Relaxed crystal structures

TiSn6O8 (F-43m), relaxed in r2SCAN+rVV10:
{"group": "F-43m", "cell": {"a": 10.569}, "sites": [["Sn", "24f", 0.2359, 0, 0], ["Ti", "4c", 0.25, 0.25, 0.25], ["O", "16e", 0.1502, 0.1502, 0.1502], ["O", "16e", 0.8974, 0.8974, 0.8974]]}

TiSn6O8 (I-4), relaxed in r2SCAN+rVV10:
{"group": "I-4", "cell": {"a": 7.178, "c": 10.922}, "sites": [["Sn", "4e", 0, 0, 0.2262], ["Sn", "8g", 0.2173, 0.2766, 0.0159], ["Ti", "2d", 0, 0.5, 0.75], ["O", "8g", 0.3049, 0.0809, 0.1573], ["O", "8g", 0.7901, -0.0408, 0.904]]}

Tl4TiO4 (I-4), relaxed in r2SCAN+rVV10:
{"group": "I-4", "cell": {"a": 8.57, "c": 5.047}, "sites": [["Tl", "8g", 0.1919, 0.4193, 0.9844], ["Ti", "2a", 0, 0, 0], ["O", "8g", 0.0846, 0.1533, 0.2072]]}

Tl4TiO4 (C2), relaxed in r2SCAN+rVV10:
{"group": "I2", "cell": {"a": 9.569, "b": 3.298, "c": 10.935, "beta": 102.35}, "sites": [["Tl", "4c", 0.4259, 0.9844, 0.2159], ["Tl", "4c", 0.7821, -0.0186, 0.418], ["Ti", "2a", 0, 0.0662, 0], ["O", "4c", 0.1305, 0.4472, 0.0759], ["O", "4c", 0.9148, 0.9658, 0.1421]]}

Tl4TiO4 (I41/a), relaxed in r2SCAN+rVV10:
{"group": "I4_1/a", "origin": 1, "cell": {"a": 9.79, "c": 8.553}, "sites": [["Tl", "16f", 0.3114, 0.0252, 0.0951], ["Ti", "4a", 0, 0, 0], ["O", "16f", 0.117, 0.1024, 0.8837]]}

Tl8TiO6 (R-3), relaxed in r2SCAN+rVV10:
{"group": "R-3", "cell": {"a": 10.392, "c": 10.099}, "sites": [["Tl", "18f", 0.6794, 0.994, 0.1023], ["Tl", "6c", 0, 0, 0.3081], ["Ti", "3a", 0, 0, 0], ["O", "18f", 0.1754, 0.066, 0.1167]]}

Tl4TiO4 (I-4), relaxed in r2SCAN+rVV10:
{"group": "I-4", "cell": {"a": 7.565, "c": 6.238}, "sites": [["Tl", "8g", 0.1925, 0.3879, 0.9853], ["Ti", "2a", 0, 0, 0], ["O", "8g", 0.949, 0.2008, 0.1501]]}

Tl4TiO4 (P42/n), relaxed in r2SCAN+rVV10:
{"group": "P4_2/n", "origin": 1, "cell": {"a": 7.832, "c": 6.172}, "sites": [["Tl", "8g", 0.203, 0.3689, 0.0103], ["Ti", "2a", 0, 0, 0], ["O", "8g", 0.918, 0.1823, 0.1505]]}

Tl6Ti2O7 (R-3), relaxed in r2SCAN+rVV10:
{"group": "R-3", "cell": {"a": 11.214, "c": 7.576}, "sites": [["Tl", "18f", 0.3234, 0.1269, 0.4103], ["Ti", "6c", 0, 0, 0.2448], ["O", "3a", 0, 0, 0], ["O", "18f", 0.1265, 0.1713, 0.3197]]}

In4TiO4 (I-4), relaxed in r2SCAN+rVV10:
{"group": "I-4", "cell": {"a": 7.152, "c": 6.568}, "sites": [["In", "8g", 0.2094, 0.43, 1.0223], ["Ti", "2a", 0, 0, 0], ["O", "8g", 1.0142, 0.2161, 0.1493]]}

Tl4TiO4 (I-4), relaxed in r2SCAN:
{"group": "I-4", "cell": {"a": 7.68, "c": 6.323}, "sites": [["Tl", "8g", 0.1905, 0.3831, 0.9919], ["Ti", "2a", 0, 0, 0], ["O", "8g", 0.9484, 0.1973, 0.1489]]}
